Relaxed point defects in ZrSi (Cmcm)

Each is one defect in a periodic cell, named by the atoms that it adds and removes. Nearby atoms may have rearranged, and its site needn't be the most stable one. Unless it was free, the lattice is the bulk crystal's, which may come from another functional.

Co in place of one Zr atom (CoSi24Zr23, net moment 2.2 μB), relaxed in r2SCAN:
48
Lattice="0 -9.9453 0 5.6521 4.9726 -7.5214 5.6521 -4.9726 7.5214" pbc="T T T"
Co 5.961 -3.326 -6.56
Si 5.655 -0.795 -6.58
Si 3.824 -4.188 -4.75
Zr 5.651 -6.404 -4.708
Si 7.49 -4.181 -4.741
Zr 3.774 -1.452 -4.707
Zr 7.538 -1.445 -4.704
Si 5.652 0.773 -4.705
Si 3.757 -5.734 -2.834
Si 7.543 -5.739 -2.828
Zr 5.652 -3.533 -2.844
Si 5.65 -0.781 -2.823
Zr 3.761 1.439 -2.817
Zr 7.536 1.436 -2.818
Zr 5.65 -6.413 -0.953
Si 1.836 -9.153 -0.895
Si 5.649 -9.174 -0.943
Si 9.475 -9.161 -0.889
Zr 1.885 -6.419 -0.933
Zr 9.425 -6.424 -0.932
Si 3.767 -4.202 -0.942
Si 7.535 -4.209 -0.938
Zr 3.759 -1.44 -0.927
Zr 7.531 -1.447 -0.931
Zr 3.777 -8.495 0.942
Zr 7.521 -8.503 0.942
Si 3.775 -5.752 0.942
Si 7.534 -5.765 0.942
Zr 1.883 -3.54 0.941
Zr 5.65 -3.53 0.942
Zr 9.417 -3.539 0.941
Si 1.871 -0.784 0.942
Si 5.65 -0.772 0.942
Si 9.418 -0.791 0.941
Zr 3.759 -11.385 2.811
Zr 7.533 -11.392 2.814
Si 5.649 -9.174 2.827
Zr 5.65 -6.413 2.837
Si 3.767 -4.202 2.825
Si 7.535 -4.209 2.822
Si 5.65 -10.728 4.707
Zr 3.761 -8.506 4.701
Zr 7.536 -8.509 4.7
Si 3.757 -5.734 4.717
Si 7.545 -5.739 4.711
Zr 5.652 -3.534 4.727
Si 5.653 -9.172 6.587
Zr 5.651 -6.404 6.589

Co in place of one Si atom (CoSi23Zr24, net moment 1.5 μB), relaxed in r2SCAN:
48
Lattice="0 -9.9453 0 5.6521 4.9726 -7.5214 5.6521 -4.9726 7.5214" pbc="T T T"
Zr 5.657 -3.487 -6.579
Co 5.658 -0.726 -6.579
Zr 5.657 -6.412 -4.695
Si 3.777 -4.193 -4.697
Si 7.538 -4.193 -4.697
Zr 3.794 -1.433 -4.719
Zr 7.52 -1.433 -4.719
Si 5.657 0.732 -4.747
Si 3.768 -5.749 -2.816
Si 7.547 -5.749 -2.816
Zr 5.657 -3.529 -2.815
Si 5.657 -0.77 -2.813
Zr 3.78 1.441 -2.829
Zr 7.535 1.441 -2.829
Si 1.885 -9.166 -0.94
Si 5.657 -9.167 -0.938
Si 9.429 -9.166 -0.94
Zr 1.868 -6.405 -0.918
Zr 5.657 -6.41 -0.933
Zr 9.446 -6.405 -0.918
Si 3.77 -4.196 -0.936
Si 7.545 -4.196 -0.936
Zr 3.774 -1.441 -0.935
Zr 7.54 -1.441 -0.935
Zr 3.775 -8.504 0.942
Zr 7.539 -8.504 0.942
Si 3.761 -5.748 0.942
Si 7.553 -5.748 0.942
Zr 1.89 -3.517 0.942
Zr 5.657 -3.525 0.942
Zr 9.424 -3.517 0.942
Si 1.882 -0.768 0.942
Si 5.657 -0.775 0.942
Si 9.432 -0.768 0.942
Zr 3.774 -11.387 2.819
Zr 7.54 -11.387 2.819
Si 5.657 -9.167 2.823
Zr 5.657 -6.41 2.817
Si 3.77 -4.196 2.82
Si 7.545 -4.196 2.82
Si 5.657 -10.716 4.697
Zr 3.78 -8.504 4.713
Zr 7.535 -8.504 4.713
Si 3.768 -5.749 4.7
Si 7.547 -5.749 4.7
Zr 5.657 -3.529 4.699
Si 5.657 -9.213 6.632
Zr 5.657 -6.412 6.579
